Relaxed surfaces of FeSn (P6/mmm)

Miller indices refer to the conventional cell with roughly a = 5.3 Å, c = 4.5 Å. A slab's termination, or an adsorbate's site, needn't be the most stable one. Unless it was free, the lattice is the bulk crystal's, which may come from another functional.

A (0001) slab with O added as an adsorbate (Fe18OSn18, net moment 39 μB), relaxed in RPBE with the first 18 atoms held:
37
Lattice="0 9.2804 0 -8.037 4.6402 0 0 0 21.0743" pbc="T T F"
Sn -2.679 1.547 5.828
Sn -5.358 3.093 5.828
Sn 0 3.093 5.828
Sn -5.358 6.187 5.828
Sn 0 6.187 5.828
Sn -2.679 7.734 5.828
Sn 0 0 8.155
Fe -4.019 2.32 8.155
Fe -1.34 2.32 8.155
Fe -5.358 4.64 8.155
Sn -2.679 4.64 8.155
Fe 0 4.64 8.155
Fe -6.698 6.96 8.155
Fe -4.019 6.96 8.155
Fe -1.34 6.96 8.155
Sn -5.358 9.28 8.155
Fe -2.679 9.28 8.155
Fe -6.698 11.6 8.155
Sn -2.679 1.547 10.44
Sn -5.358 6.187 10.434
Sn 0 6.187 10.434
Sn -5.345 3.086 10.456
Sn -0.013 3.086 10.456
Sn -2.679 7.749 10.456
Fe -4.033 2.329 12.73
Fe -1.325 2.329 12.73
Fe -5.324 4.647 12.654
Fe -0.034 4.647 12.654
Fe -6.709 6.927 12.654
Fe -4.042 6.986 12.654
Fe -1.316 6.986 12.654
Fe -2.679 9.263 12.73
Fe -6.686 11.567 12.654
Sn -7.961 4.596 13.086
Sn -2.679 4.728 13.086
Sn -5.434 9.236 13.086
O -2.679 1.547 13.842
